Relaxed point defects in Hf2Sn3O10 (Pmn21)

Each is one defect in a periodic cell, named by the atoms that it adds and removes. Nearby atoms may have rearranged, and its site needn't be the most stable one. Unless it was free, the lattice is the bulk crystal's, which may come from another functional.

One Hf vacancy (Hf23O120Sn36, charge -4), loosely relaxed in r2SCAN:
179
Lattice="0 0 9.5881 9.6245 0 0 0 23.9554 0" pbc="T T T"
Sn 0.001 8.405 0.007
Sn 3.209 8.404 0.007
Sn 6.417 8.404 0.007
Sn 0.001 13.174 0.01
Sn 3.209 13.173 0.009
Sn 6.417 13.173 0.009
Sn 0.001 17.946 0.013
Sn 3.211 17.928 0.021
Sn 6.415 17.928 0.021
O 4.813 2.748 0.928
O 1.623 2.755 0.934
O 8.003 2.755 0.935
O 1.604 7.502 0.936
O 4.813 7.505 0.938
O 8.022 7.502 0.936
O 1.604 12.22 0.922
O 4.813 12.221 0.923
O 8.021 12.22 0.922
O 1.599 16.938 0.917
O 4.813 16.919 0.904
O 8.026 16.939 0.917
O 4.812 21.811 0.958
O 1.824 21.744 1.055
O 7.802 21.74 1.053
O 3.231 0.331 1.424
O 6.396 0.33 1.424
O 0.001 0.409 1.448
O 0.001 5.131 1.446
O 3.21 5.144 1.44
O 6.416 5.144 1.44
O 0 9.863 1.48
O 3.208 9.863 1.48
O 6.417 9.863 1.48
O 0 14.576 1.506
O 3.207 14.576 1.505
O 6.418 14.576 1.504
O 0.001 19.348 1.48
O 3.228 19.306 1.508
O 6.395 19.305 1.508
Hf 1.565 1.138 2.32
Hf 8.063 1.138 2.321
Hf 4.814 1.205 2.388
Sn 1.605 6.019 2.396
Sn 4.813 6.02 2.399
Sn 8.021 6.019 2.396
Sn 1.604 10.79 2.404
Sn 4.813 10.789 2.404
Sn 8.021 10.79 2.404
Sn 1.605 15.554 2.414
Sn 4.813 15.551 2.415
Sn 8.021 15.554 2.414
Hf 1.602 20.377 2.364
Hf 4.812 20.378 2.358
Hf 8.023 20.376 2.364
O 0.002 2.17 3.344
O 3.216 2.165 3.329
O 6.41 2.166 3.33
O 0.001 7.006 3.305
O 3.209 7.008 3.306
O 6.417 7.008 3.306
O 0.001 11.723 3.327
O 3.209 11.721 3.327
O 6.417 11.721 3.327
O 0.001 16.428 3.354
O 3.21 16.431 3.352
O 6.415 16.431 3.352
O 0 21.211 3.387
O 3.231 21.177 3.427
O 6.394 21.177 3.426
O 4.813 18.803 3.848
O 4.813 23.643 3.793
O 1.609 23.651 3.815
O 8.018 23.652 3.815
O 1.609 4.608 3.851
O 4.813 4.605 3.854
O 8.017 4.608 3.851
O 1.604 9.367 3.889
O 4.813 9.367 3.888
O 8.022 9.367 3.889
O 1.605 14.075 3.877
O 4.813 14.073 3.876
O 8.021 14.075 3.877
O 1.607 18.79 3.851
O 8.018 18.789 3.85
Hf 0.001 3.592 4.775
Hf 3.209 3.579 4.779
Hf 6.418 3.579 4.779
Sn 0.001 8.405 4.798
Sn 3.208 8.408 4.797
Sn 6.417 8.408 4.797
Sn 0 13.172 4.807
Sn 3.208 13.17 4.807
Sn 6.417 13.17 4.807
Sn 0 17.943 4.801
Sn 3.209 17.952 4.801
Sn 6.416 17.952 4.801
Hf 0.001 22.741 4.785
Hf 3.209 22.744 4.782
Hf 6.417 22.744 4.782
O 1.604 2.77 5.724
O 4.813 2.755 5.729
O 8.022 2.769 5.723
O 1.605 7.506 5.729
O 4.813 7.508 5.729
O 8.02 7.507 5.729
O 1.604 12.219 5.719
O 4.813 12.218 5.719
O 8.021 12.219 5.719
O 1.607 16.941 5.717
O 4.812 16.945 5.715
O 8.018 16.941 5.716
O 1.611 21.843 5.747
O 8.014 21.843 5.747
O 4.813 21.853 5.768
O 3.232 0.362 6.13
O 6.394 0.362 6.13
O 0.001 0.325 6.174
O 0.001 5.149 6.24
O 3.209 5.143 6.244
O 6.417 5.143 6.244
O -0.001 19.36 6.24
O 0 9.862 6.275
O 3.208 9.863 6.275
O 6.417 9.863 6.275
O 0 14.577 6.302
O 3.208 14.575 6.301
O 6.416 14.575 6.301
O 3.214 19.365 6.257
O 6.41 19.365 6.258
Hf 1.603 1.159 7.202
Hf 4.813 1.153 7.209
Hf 8.022 1.158 7.202
Sn 1.604 6.021 7.189
Sn 4.813 6.025 7.185
Sn 8.022 6.022 7.189
Sn 1.604 10.787 7.201
Sn 4.813 10.786 7.201
Sn 8.021 10.787 7.201
Sn 1.604 15.558 7.204
Sn 4.813 15.556 7.201
Sn 8.021 15.558 7.204
Hf 4.812 20.331 7.182
Hf 1.564 20.39 7.246
Hf 8.061 20.391 7.247
O 0.001 2.182 8.106
O 3.23 2.231 8.071
O 6.397 2.23 8.071
O 0.001 7.006 8.103
O 3.207 7.004 8.104
O 6.419 7.004 8.104
O 0.001 11.722 8.122
O 3.209 11.721 8.122
O 6.417 11.721 8.122
O 0 16.443 8.146
O 3.21 16.437 8.146
O 6.416 16.437 8.147
O 0.001 21.139 8.098
O 3.229 21.206 8.134
O 6.396 21.206 8.134
O 1.83 23.761 8.513
O 7.796 23.758 8.511
O 4.813 23.686 8.603
O 1.594 4.604 8.655
O 4.813 4.627 8.664
O 8.032 4.605 8.655
O 1.605 9.364 8.686
O 4.813 9.362 8.684
O 8.021 9.364 8.686
O 1.604 14.081 8.668
O 4.813 14.079 8.667
O 8.021 14.081 8.668
O 1.615 18.802 8.652
O 4.813 18.808 8.653
O 8.01 18.802 8.653
Hf 0.001 3.582 9.576
Hf 3.211 3.609 9.554
Hf 6.416 3.609 9.554
Hf 3.113 22.742 9.578
Hf 6.513 22.741 9.578

One Hf vacancy (Hf23O120Sn36, charge -3, atomic moments summing to 0.8 μB), loosely relaxed in r2SCAN:
179
Lattice="0 0 9.5881 9.6245 0 0 0 23.9554 0" pbc="T T T"
Sn 0.001 8.409 0.005
Sn 3.209 8.407 0.006
Sn 6.417 8.408 0.006
Sn 0 13.172 0.011
Sn 3.209 13.172 0.01
Sn 6.417 13.172 0.01
Sn 0.002 17.933 0.007
Sn 3.211 17.918 0.018
Sn 6.416 17.917 0.015
O 1.621 2.745 0.933
O 4.811 2.736 0.923
O 8.002 2.746 0.932
O 1.603 7.495 0.932
O 4.812 7.498 0.933
O 8.022 7.495 0.931
O 1.605 12.224 0.923
O 4.813 12.224 0.924
O 8.021 12.223 0.923
O 4.815 16.935 0.913
O 1.599 16.95 0.923
O 8.026 16.952 0.924
O 7.812 21.742 1.046
O 4.813 21.806 0.955
O 1.826 21.755 1.07
O 3.228 0.316 1.427
O 6.397 0.319 1.424
O 3.209 5.136 1.444
O 6.415 5.136 1.444
O 9.619 0.398 1.453
O 0 5.124 1.452
O 0 9.86 1.481
O 3.208 9.86 1.481
O 6.417 9.86 1.481
O 0 14.585 1.502
O 3.208 14.585 1.5
O 6.418 14.585 1.501
O 3.225 19.315 1.503
O 6.409 19.325 1.494
O 0.001 19.357 1.472
Hf 1.559 1.146 2.323
Hf 8.06 1.149 2.327
Hf 4.813 1.217 2.39
Sn 1.605 6.027 2.398
Sn 4.813 6.028 2.4
Sn 8.02 6.027 2.397
Sn 1.604 10.791 2.404
Sn 4.813 10.79 2.403
Sn 8.021 10.791 2.404
Sn 1.604 15.549 2.414
Sn 4.813 15.547 2.415
Sn 8.021 15.55 2.414
Hf 1.598 20.336 2.38
Hf 4.814 20.362 2.356
Hf 8.028 20.35 2.389
O 0.001 2.166 3.345
O 3.215 2.158 3.33
O 6.408 2.16 3.332
O 0 6.998 3.309
O 3.209 7.001 3.31
O 6.417 7.001 3.31
O 0.001 11.722 3.326
O 3.209 11.721 3.326
O 6.417 11.721 3.326
O 0.001 16.439 3.349
O 3.21 16.442 3.346
O 6.415 16.444 3.346
O 0.002 21.214 3.378
O 3.222 21.197 3.4
O 6.397 21.185 3.411
O 1.611 4.601 3.847
O 4.812 4.597 3.849
O 8.016 4.601 3.846
O 4.815 23.648 3.802
O 1.607 23.655 3.819
O 8.016 23.652 3.82
O 1.604 9.362 3.886
O 4.813 9.363 3.886
O 8.022 9.362 3.886
O 1.605 14.081 3.879
O 4.813 14.079 3.879
O 8.02 14.081 3.879
O 1.607 18.798 3.861
O 4.812 18.817 3.851
O 8.019 18.797 3.858
Hf 0.002 3.607 4.767
Hf 3.21 3.589 4.776
Hf 6.415 3.593 4.776
Sn 0 8.41 4.799
Sn 3.208 8.412 4.798
Sn 6.417 8.412 4.798
Sn 0.001 13.17 4.806
Sn 3.209 13.167 4.806
Sn 6.416 13.167 4.806
Sn 0 17.928 4.81
Sn 3.212 17.939 4.804
Sn 6.414 17.943 4.805
Hf 0 22.743 4.788
Hf 6.419 22.737 4.779
Hf 3.207 22.754 4.787
O 4.814 2.742 5.726
O 1.602 2.761 5.72
O 8.022 2.761 5.716
O 1.605 7.498 5.725
O 4.812 7.5 5.725
O 8.02 7.499 5.725
O 1.604 12.22 5.719
O 4.812 12.22 5.719
O 8.021 12.221 5.719
O 1.609 16.948 5.722
O 8.015 16.948 5.721
O 4.813 16.952 5.72
O 1.612 21.843 5.743
O 8.016 21.84 5.744
O 4.81 21.849 5.762
O 3.23 0.356 6.144
O 0.001 0.324 6.182
O 6.404 0.342 6.157
O 0 5.138 6.242
O 3.209 5.13 6.247
O 6.417 5.131 6.247
O 0 19.363 6.236
O 0 9.859 6.278
O 3.208 9.86 6.277
O 6.417 9.86 6.277
O 0.001 14.583 6.297
O 3.209 14.58 6.297
O 6.416 14.58 6.297
O 3.216 19.371 6.251
O 6.411 19.372 6.255
Hf 1.6 1.184 7.185
Hf 4.811 1.173 7.212
Hf 8.029 1.198 7.189
Sn 1.603 6.024 7.188
Sn 4.812 6.028 7.184
Sn 8.022 6.025 7.188
Sn 1.604 10.789 7.201
Sn 4.813 10.788 7.201
Sn 8.021 10.789 7.201
Sn 1.605 15.549 7.203
Sn 4.813 15.547 7.201
Sn 8.021 15.549 7.202
Hf 4.812 20.319 7.18
Hf 1.566 20.377 7.239
Hf 8.066 20.381 7.243
O 0 2.174 8.11
O 3.22 2.217 8.08
O 6.401 2.223 8.074
O 0.001 6.997 8.106
O 3.207 6.994 8.108
O 6.418 6.994 8.108
O 0.001 11.722 8.122
O 3.209 11.721 8.122
O 6.417 11.721 8.122
O 0 16.45 8.137
O 3.211 16.444 8.141
O 6.416 16.444 8.139
O 0.006 21.147 8.093
O 3.226 21.217 8.134
O 6.399 21.219 8.132
O 7.803 23.746 8.503
O 1.826 23.763 8.52
O 4.813 23.692 8.606
O 1.593 4.594 8.651
O 4.811 4.615 8.659
O 8.031 4.595 8.652
O 1.605 9.36 8.683
O 4.813 9.357 8.68
O 8.021 9.359 8.682
O 1.604 14.085 8.672
O 4.813 14.083 8.671
O 8.021 14.085 8.672
O 1.616 18.813 8.658
O 4.814 18.822 8.661
O 8.012 18.813 8.657
Hf -0.001 3.597 9.584
Hf 3.208 3.623 9.562
Hf 6.414 3.621 9.559
Hf 3.135 22.747 9.575
Hf 6.489 22.742 9.578

One interstitial Hf atom (Hf25O120Sn36, charge +4), loosely relaxed in r2SCAN:
181
Lattice="0 0 9.5881 9.6245 0 0 0 23.9554 0" pbc="T T T"
Sn 0.018 8.458 0.008
Sn 3.193 8.459 0.008
Sn 0 13.17 0.011
Sn 3.21 13.169 0.01
Sn 6.417 13.169 0.013
Sn 0.016 17.883 0.016
Sn 3.197 17.882 0.016
Sn 6.418 17.854 0.031
Hf 3.182 22.642 0.002
Hf 6.42 22.613 0.017
O 4.793 2.673 0.804
O 8.042 2.671 0.799
O 1.606 2.746 0.938
O 1.605 7.489 0.933
O 4.837 7.517 0.914
O 7.997 7.516 0.915
O 1.605 12.253 0.945
O 4.813 12.253 0.945
O 8.022 12.253 0.945
O 1.605 21.786 0.95
O 4.812 21.778 0.938
O 8.027 21.778 0.938
O 1.606 16.996 0.953
O 4.801 17.019 0.977
O 8.035 17.019 0.977
O 0.064 0.228 1.449
O 6.418 0.229 1.438
O 3.197 5.134 1.449
O 6.419 19.389 1.432
O 3.152 0.229 1.453
O 0.009 5.133 1.452
O 6.415 5.083 1.531
O -0.001 9.869 1.487
O 3.211 9.869 1.487
O 6.418 9.884 1.466
O 0 14.63 1.47
O 3.21 14.63 1.47
O 6.417 14.642 1.463
O 0.043 19.4 1.462
O 3.169 19.4 1.461
Hf 4.751 1.192 2.136
Hf 8.089 1.19 2.129
Hf 1.606 1.284 2.415
Sn 1.604 6.069 2.43
Sn 4.772 6.129 2.359
Sn 8.057 6.128 2.361
Sn 1.605 10.814 2.408
Sn 4.817 10.807 2.408
Sn 8.02 10.807 2.408
Sn 1.605 15.521 2.408
Sn 4.81 15.524 2.41
Sn 8.024 15.525 2.409
Hf 4.787 20.22 2.365
Hf 8.051 20.22 2.366
Hf 1.606 20.318 2.464
O 6.422 2.325 3.096
O 3.285 2.11 3.294
O 9.549 2.113 3.29
O 0.013 6.98 3.338
O 3.195 6.983 3.336
O 0.005 16.473 3.332
O 3.206 16.473 3.332
O 6.417 16.478 3.326
O 6.419 21.205 3.301
O 3.251 21.338 3.314
O 9.588 21.337 3.316
O 3.217 11.693 3.359
O 6.418 11.699 3.355
O 9.618 11.694 3.36
O 6.414 6.669 3.562
O 1.605 4.491 3.846
O 4.653 4.617 3.784
O 8.173 4.613 3.787
O 4.843 9.266 3.818
O 7.991 9.265 3.817
O 1.605 9.347 3.866
O 1.605 14.081 3.867
O 4.814 14.091 3.874
O 8.021 14.091 3.873
O 1.607 18.884 3.904
O 4.804 18.853 3.87
O 8.032 18.853 3.87
O 1.604 23.766 3.894
O 5.038 23.868 3.994
O 7.806 23.87 3.991
Hf 6.411 4.258 4.584
Hf 6.424 1.314 4.793
Hf 0.007 3.594 4.799
Hf 3.202 3.591 4.801
Sn 6.416 8.424 4.836
Sn 0.003 8.457 4.792
Sn 3.207 8.457 4.792
Sn 0 13.171 4.804
Sn 3.21 13.17 4.804
Sn 6.417 13.174 4.803
Sn 0.005 17.876 4.814
Sn 3.208 17.875 4.814
Sn 6.418 17.889 4.797
Hf 0.008 22.789 4.789
Hf 3.198 22.788 4.788
Hf 6.417 22.322 4.88
O 5.027 2.62 5.555
O 7.82 2.609 5.567
O 1.604 2.617 5.666
O 1.604 7.458 5.685
O 4.794 7.484 5.73
O 8.038 7.485 5.73
O 1.605 12.259 5.735
O 4.816 12.256 5.733
O 8.018 12.256 5.733
O 4.727 21.786 5.743
O 8.106 21.786 5.742
O 1.606 21.907 5.729
O 1.605 16.999 5.753
O 4.823 17.033 5.774
O 8.013 17.034 5.775
O 0.012 19.394 6.239
O 3.2 19.393 6.239
O 6.418 19.48 6.17
O 3.298 0.324 6.27
O 9.539 0.32 6.275
O 3.239 5.033 6.28
O 9.592 5.035 6.279
O 6.415 5.172 6.287
O 3.209 9.876 6.262
O 6.417 9.864 6.281
O 9.623 9.876 6.262
O 3.21 14.636 6.259
O 6.417 14.638 6.259
O 9.623 14.637 6.259
O 6.419 0.173 6.427
Hf 1.605 1.146 7.156
Sn 1.603 6.056 7.152
Sn 4.784 6.123 7.239
Sn 8.045 6.123 7.238
Sn 1.604 10.818 7.192
Sn 4.809 10.821 7.194
Sn 8.025 10.821 7.194
Sn 1.605 15.525 7.205
Sn 4.813 15.526 7.202
Sn 8.022 15.526 7.202
Hf 4.793 20.229 7.215
Hf 8.044 20.229 7.214
Hf 1.606 20.279 7.176
Hf 4.752 1.228 7.45
Hf 8.086 1.234 7.452
O 0.068 2.198 8.111
O 3.149 2.197 8.108
O 6.416 2.2 8.13
O 0.032 6.962 8.146
O 3.175 6.962 8.146
O 0.002 11.716 8.133
O 3.207 11.715 8.133
O 6.417 11.698 8.146
O 0 16.479 8.121
O 3.211 16.479 8.121
O 6.417 16.471 8.129
O 3.216 21.245 8.112
O 9.621 21.245 8.11
O 6.419 21.277 8.068
O 6.416 6.98 8.154
O 1.605 4.592 8.611
O 4.819 4.607 8.642
O 8.016 4.605 8.641
O 4.792 9.333 8.635
O 8.043 9.333 8.635
O 1.609 23.641 8.618
O 1.605 9.351 8.651
O 1.605 14.093 8.671
O 4.814 14.09 8.668
O 8.02 14.09 8.667
O 4.819 18.849 8.685
O 8.017 18.849 8.684
O 1.607 18.869 8.659
O 4.802 23.713 8.758
O 8.034 23.716 8.76
Hf 0.032 3.734 9.57
Hf 3.179 3.733 9.569
Hf 6.417 3.744 9.572
Sn 6.417 8.502 9.558
Hf 0.03 22.643 9.586

One interstitial Sn atom (Hf24O120Sn37, charge +4), loosely relaxed in r2SCAN:
181
Lattice="0 0 9.5881 9.6245 0 0 0 23.9554 0" pbc="T T T"
Sn 0.017 8.456 0.007
Sn 3.195 8.457 0.007
Sn 0.001 13.17 0.01
Sn 3.21 13.169 0.009
Sn 6.417 13.17 0.01
Sn 0.017 17.881 0.016
Sn 3.197 17.88 0.016
Sn 6.418 17.85 0.029
Hf 6.418 22.624 0.011
O 4.801 2.681 0.819
O 8.031 2.681 0.819
O 1.604 2.75 0.947
O 1.605 7.49 0.932
O 4.832 7.514 0.915
O 8.002 7.514 0.915
O 1.605 12.255 0.945
O 4.814 12.256 0.945
O 8.022 12.256 0.945
O 1.606 21.796 0.946
O 4.811 21.788 0.938
O 8.026 21.788 0.937
O 1.606 16.994 0.953
O 4.801 17.021 0.979
O 8.036 17.021 0.978
O 0.061 0.239 1.443
O 3.149 0.24 1.444
O 6.418 0.241 1.436
O 6.419 19.391 1.423
O 0.006 5.132 1.46
O 3.2 5.131 1.459
O 6.414 5.085 1.53
O 0 9.872 1.483
O 3.211 9.872 1.483
O 6.418 9.884 1.468
O 0 14.632 1.467
O 3.21 14.631 1.467
O 6.418 14.644 1.459
O 0.047 19.403 1.456
O 3.167 19.403 1.455
Hf 4.747 1.191 2.133
Hf 8.089 1.191 2.132
Hf 1.604 1.284 2.418
Sn 1.603 6.075 2.428
Sn 4.778 6.13 2.369
Sn 8.051 6.13 2.369
Sn 1.605 10.814 2.406
Sn 4.816 10.809 2.406
Sn 8.021 10.809 2.406
Sn 1.605 15.52 2.407
Sn 4.811 15.523 2.409
Sn 8.024 15.524 2.409
Hf 4.786 20.22 2.358
Hf 8.053 20.22 2.359
Hf 1.607 20.324 2.461
O 6.417 2.325 3.131
O 3.288 2.106 3.299
O 9.545 2.106 3.299
O 0.012 6.978 3.344
O 3.195 6.978 3.344
O 0.005 16.473 3.331
O 3.206 16.473 3.331
O 6.418 16.478 3.325
O 6.419 21.191 3.3
O 3.251 21.336 3.314
O 9.587 21.337 3.314
O 3.216 11.697 3.356
O 6.419 11.702 3.353
O 9.62 11.698 3.356
O 6.415 6.721 3.533
O 1.603 4.49 3.842
O 4.674 4.616 3.801
O 8.157 4.616 3.801
O 4.836 9.279 3.823
O 7.999 9.279 3.822
O 1.605 9.345 3.864
O 1.606 14.082 3.867
O 4.814 14.09 3.872
O 8.022 14.09 3.872
O 1.607 18.887 3.901
O 4.804 18.852 3.864
O 8.033 18.852 3.864
O 1.605 23.76 3.888
O 5.03 23.837 3.975
O 7.806 23.838 3.974
Hf 6.416 4.2 4.619
Sn 6.417 1.271 4.787
Hf 0.008 3.596 4.795
Hf 3.199 3.595 4.796
Sn 6.417 8.433 4.826
Sn 0.004 8.459 4.794
Sn 3.207 8.458 4.794
Sn 0.001 13.17 4.804
Sn 3.21 13.169 4.803
Sn 6.417 13.172 4.802
Sn 0.005 17.877 4.811
Sn 3.208 17.876 4.811
Sn 6.418 17.891 4.794
Hf 0.011 22.783 4.792
Hf 3.198 22.782 4.791
Hf 6.417 22.305 4.877
O 5.022 2.615 5.581
O 7.811 2.614 5.582
O 1.604 2.621 5.67
O 1.604 7.459 5.689
O 4.797 7.49 5.729
O 8.036 7.49 5.728
O 1.605 12.26 5.737
O 4.816 12.258 5.735
O 8.019 12.258 5.736
O 4.725 21.779 5.745
O 8.109 21.779 5.744
O 1.606 21.902 5.733
O 1.606 17.001 5.751
O 4.824 17.036 5.773
O 8.013 17.037 5.774
O 0.012 19.392 6.239
O 3.201 19.392 6.239
O 6.418 19.487 6.163
O 3.294 0.325 6.264
O 9.54 0.326 6.265
O 3.237 5.032 6.278
O 9.592 5.034 6.277
O 6.414 5.179 6.289
O 0 9.878 6.264
O 3.209 9.878 6.263
O 6.417 9.868 6.277
O -0.001 14.639 6.255
O 3.211 14.639 6.255
O 6.418 14.639 6.255
O 6.417 0.162 6.415
Hf 1.605 1.148 7.156
Sn 1.603 6.054 7.155
Sn 4.783 6.127 7.235
Sn 8.045 6.127 7.235
Sn 1.605 10.817 7.194
Sn 4.81 10.819 7.194
Sn 8.025 10.819 7.195
Sn 1.605 15.525 7.201
Sn 4.813 15.525 7.199
Sn 8.023 15.526 7.199
Hf 4.793 20.227 7.216
Hf 8.044 20.227 7.216
Hf 1.606 20.275 7.176
Hf 4.747 1.248 7.437
Hf 8.087 1.249 7.437
O 0.065 2.194 8.119
O 3.145 2.194 8.119
O 6.416 2.197 8.135
O 0.031 6.96 8.144
O 3.174 6.96 8.145
O 0.002 11.715 8.135
O 3.209 11.715 8.135
O 6.417 11.7 8.146
O 0.001 16.478 8.12
O 3.211 16.478 8.12
O 6.418 16.469 8.127
O 3.216 21.243 8.113
O 9.621 21.242 8.113
O 6.419 21.276 8.071
O 6.414 6.973 8.161
O 1.603 4.59 8.619
O 4.812 4.604 8.638
O 8.019 4.602 8.637
O 4.795 9.332 8.634
O 8.04 9.331 8.635
O 1.606 23.64 8.611
O 1.606 9.349 8.651
O 1.606 14.093 8.667
O 4.814 14.09 8.665
O 8.021 14.09 8.665
O 4.819 18.845 8.683
O 8.018 18.845 8.683
O 1.607 18.865 8.656
O 4.806 23.716 8.741
O 8.03 23.717 8.741
Hf 0.028 3.734 9.579
Hf 3.18 3.734 9.578
Hf 6.415 3.754 9.566
Sn 6.417 8.497 9.563
Hf 0.028 22.649 9.578
Hf 3.184 22.65 9.579

One interstitial Sn atom (Hf24O120Sn37, charge +2), loosely relaxed in r2SCAN:
181
Lattice="0 0 9.5881 9.6245 0 0 0 23.9554 0" pbc="T T T"
Sn 0.03 8.297 0.047
Sn 6.39 8.297 0.047
Sn 0.02 18.037 0.048
Sn 6.398 18.036 0.049
Sn 0.053 13.158 0.23
Sn 6.363 13.158 0.23
O 1.605 2.689 0.92
O 4.811 2.689 0.92
O 8.019 2.698 0.928
O 1.646 7.432 0.916
O 4.771 7.433 0.916
O 8.021 7.409 0.949
O 1.658 12.176 0.933
O 4.756 12.177 0.934
O 1.605 17.049 0.933
O 4.811 17.048 0.933
O 8.02 17.022 0.888
O 1.602 21.84 0.93
O 4.812 21.84 0.93
O 8.019 21.859 0.936
O 8.019 12.197 0.959
O 0 0.289 1.435
O 3.207 0.287 1.439
O 6.415 0.289 1.436
O 0.017 5.068 1.451
O 3.207 5.053 1.467
O 6.399 5.069 1.452
O 0.012 9.79 1.465
O 3.208 9.804 1.452
O 6.404 9.79 1.465
O 3.208 14.665 1.46
O 3.208 19.432 1.457
O 6.431 19.456 1.48
O 9.609 19.456 1.48
O 0.009 14.642 1.591
O 6.408 14.641 1.591
Hf 1.604 1.217 2.384
Hf 4.811 1.218 2.385
Hf 8.02 1.216 2.384
Sn 8.021 5.943 2.382
Sn 1.618 5.983 2.395
Sn 4.796 5.984 2.395
Sn 1.627 10.701 2.393
Sn 4.786 10.701 2.392
Sn 8.02 10.666 2.377
Sn 1.628 15.642 2.407
Sn 4.787 15.641 2.406
Sn 8.02 15.675 2.422
Hf 1.619 20.387 2.392
Hf 4.797 20.387 2.392
Hf 8.021 20.438 2.418
O 0.007 11.701 3.209
O 6.406 11.698 3.211
O 3.207 2.135 3.328
O 6.417 2.132 3.33
O 9.623 2.132 3.33
O 3.208 6.935 3.322
O 6.424 6.916 3.292
O 9.617 6.916 3.292
O 3.206 11.68 3.341
O 3.207 16.544 3.343
O 0.011 16.556 3.331
O 6.404 16.556 3.331
O 0.019 21.289 3.343
O 3.208 21.301 3.323
O 6.397 21.289 3.343
O 8.02 4.532 3.848
O 8.022 14.153 3.843
O 8.022 18.93 3.845
O 1.604 23.693 3.837
O 4.812 23.694 3.837
O 8.02 23.681 3.828
O 1.601 4.543 3.853
O 4.814 4.543 3.853
O 1.607 9.296 3.872
O 4.812 9.296 3.872
O 8.023 9.317 3.912
O 1.658 14.171 3.868
O 4.759 14.172 3.868
O 1.646 18.909 3.875
O 4.773 18.908 3.875
Sn 0.052 13.186 4.569
Sn 6.365 13.185 4.567
Hf 0.002 3.601 4.788
Hf 3.208 3.609 4.785
Hf 6.414 3.602 4.788
Sn 0.022 8.309 4.751
Sn 6.398 8.309 4.751
Sn 3.21 8.365 4.807
Sn 3.208 13.142 4.807
Sn 0.028 18.039 4.756
Sn 6.391 18.038 4.756
Hf 0.004 22.787 4.789
Hf 3.207 22.782 4.788
Hf 6.411 22.787 4.789
Sn 3.208 17.94 4.851
O 8.016 12.095 5.525
O 8.021 17.097 5.635
O 1.603 2.693 5.725
O 4.812 2.694 5.725
O 8.02 2.693 5.726
O 1.611 7.426 5.706
O 4.806 7.426 5.706
O 1.542 12.272 5.704
O 4.872 12.272 5.703
O 1.564 16.957 5.713
O 4.851 16.957 5.712
O 1.605 21.842 5.731
O 4.809 21.842 5.731
O 8.019 21.835 5.721
O 8.021 7.532 5.791
O 3.207 0.292 6.232
O 6.416 0.289 6.235
O 9.622 0.289 6.235
O 6.425 5.092 6.243
O 9.616 5.092 6.242
O 0.09 9.778 6.225
O 6.327 9.78 6.225
O 3.209 9.874 6.244
O 3.208 5.066 6.262
O 3.208 14.573 6.313
O 0.007 19.426 6.251
O 3.207 19.389 6.289
O 6.408 19.426 6.251
O 6.608 14.525 6.387
O 9.436 14.523 6.387
Sn 8.021 10.287 7.114
Hf 1.605 1.215 7.181
Hf 4.81 1.215 7.181
Hf 8.02 1.217 7.181
Sn 1.606 5.993 7.185
Sn 4.81 5.993 7.184
Sn 8.021 5.993 7.199
Sn 1.612 10.804 7.175
Sn 4.803 10.804 7.175
Sn 8.019 13.168 7.191
Sn 1.611 15.536 7.212
Sn 4.803 15.538 7.213
Hf 1.607 20.383 7.191
Hf 4.809 20.383 7.191
Hf 8.02 20.385 7.17
Sn 8.02 16.051 7.287
O 6.601 11.824 8.01
O 9.433 11.821 8.009
O 0 2.132 8.122
O 3.207 2.13 8.123
O 6.416 2.132 8.122
O 0.006 6.945 8.108
O 6.41 6.945 8.108
O 3.208 6.977 8.075
O 3.207 11.77 8.078
O 3.206 16.475 8.139
O 3.208 21.292 8.115
O 6.426 21.263 8.135
O 9.614 21.263 8.135
O 0.092 16.57 8.162
O 6.323 16.571 8.161
O 8.02 4.549 8.646
O 1.605 4.55 8.639
O 4.811 4.55 8.639
O 8.021 18.812 8.59
O 1.603 23.683 8.623
O 4.812 23.683 8.623
O 8.02 23.685 8.622
O 1.566 9.381 8.679
O 4.854 9.381 8.679
O 1.545 14.075 8.685
O 4.873 14.076 8.685
O 1.613 18.922 8.673
O 4.805 18.921 8.673
O 8.023 9.24 8.765
O 8.024 14.255 8.856
Sn 3.209 8.401 9.536
Hf 0.003 3.602 9.572
Hf 3.208 3.607 9.572
Hf 6.412 3.603 9.573
Sn 3.209 13.202 9.582
Sn 3.208 17.977 9.581
Hf 0.002 22.781 9.576
Hf 3.208 22.776 9.58
Hf 6.414 22.781 9.576
